Relaxed crystal structures

RbPb2Br5 (I4/mcm), relaxed in PBE:
{"group": "I4/mcm", "cell": {"a": 8.566, "c": 15.353}, "sites": [["Rb", "4a", 0, 0, 0.25], ["Pb", "8h", 0.1677, 0.6677, 0], ["Br", "4c", 0, 0, 0], ["Br", "16l", 0.1551, 0.6551, 0.3701]]}

RbPbI3 (Pnma), relaxed in PBE:
{"group": "Pnma", "cell": {"a": 10.773, "b": 4.841, "c": 17.68}, "sites": [["Rb", "4c", 0.4283, 0.25, 0.8234], ["Pb", "4c", 0.1687, 0.25, 0.0578], ["I", "4c", 0.2978, 0.25, 0.2162], ["I", "4c", 0.1586, 0.25, 0.4903], ["I", "4c", 0.0193, 0.25, 0.8887]]}

Cs2PbI4 (Fd-3m), relaxed in PBE:
{"group": "Fd-3m", "origin": 2, "cell": {"a": 15.225}, "sites": [["Cs", "16d", 0.5, 0.5, 0.5], ["Pb", "8a", 0.125, 0.125, 0.125], ["I", "32e", 0.2442, 0.2442, 0.2442]]}

Cs3PbI5 (I4/mcm), no spin, relaxed in PBE:
{"group": "I4/mcm", "cell": {"a": 10.365, "c": 18.647}, "sites": [["Cs", "4a", 0, 0, 0.25], ["Cs", "8h", 0.6542, 0.1542, 0], ["Pb", "4b", 0, 0.5, 0.25], ["I", "4c", 0, 0, 0], ["I", "16l", 0.163, 0.663, 0.1449]]}

Pb2Al3I13 (R32), relaxed in PBE:
{"group": "R32", "cell": {"a": 14.197, "c": 26.171}, "sites": [["Pb", "6c", 0, 0, 0.1213], ["Al", "9e", 0.487, 0, 0.5], ["I", "3a", 0, 0, 0], ["I", "18f", 0.6636, 0.1513, 0.54], ["I", "18f", 0.4353, 0.0917, 0.4297]]}

Pb2Au3I13 (R-3), relaxed in PBE:
{"group": "R-3", "cell": {"a": 15.101, "c": 27.641}, "sites": [["Pb", "6c", 0, 0, 0.1221], ["Au", "9d", 0.5, 0, 0.5], ["I", "3a", 0, 0, 0], ["I", "18f", 0.6481, 0.1695, 0.5409], ["I", "18f", 0.5242, 0.0987, 0.4162]]}

PbAuI7 (C2/c), relaxed in PBE:
{"group": "C2/c", "cell": {"a": 24.238, "b": 12.928, "c": 15.332, "beta": 133.77}, "sites": [["Pb", "4e", 0, 0.1879, 0.25], ["Au", "4a", 0, 0, 0], ["I", "4d", 0.25, 0.25, 0.5], ["I", "8f", 0.1173, 0.3773, 0.4053], ["I", "8f", 0.1036, 0.0354, 0.4896], ["I", "8f", 0.8939, 0.1104, 0.2987]]}

Pb2AuI7 (I212121), relaxed in PBE:
{"group": "I2_12_12_1", "cell": {"a": 13.383, "b": 27.009, "c": 8.091}, "sites": [["Pb", "8d", 0.119, 0.1638, 0.1507], ["Au", "4a", 0.0739, 0, 0.25], ["I", "4c", 0, 0.25, 0.3217], ["I", "8d", 0.0783, 0.0803, 0.4441], ["I", "8d", 0.0735, 0.0555, -0.0227], ["I", "8d", 0.3403, 0.1872, 0.2347]]}
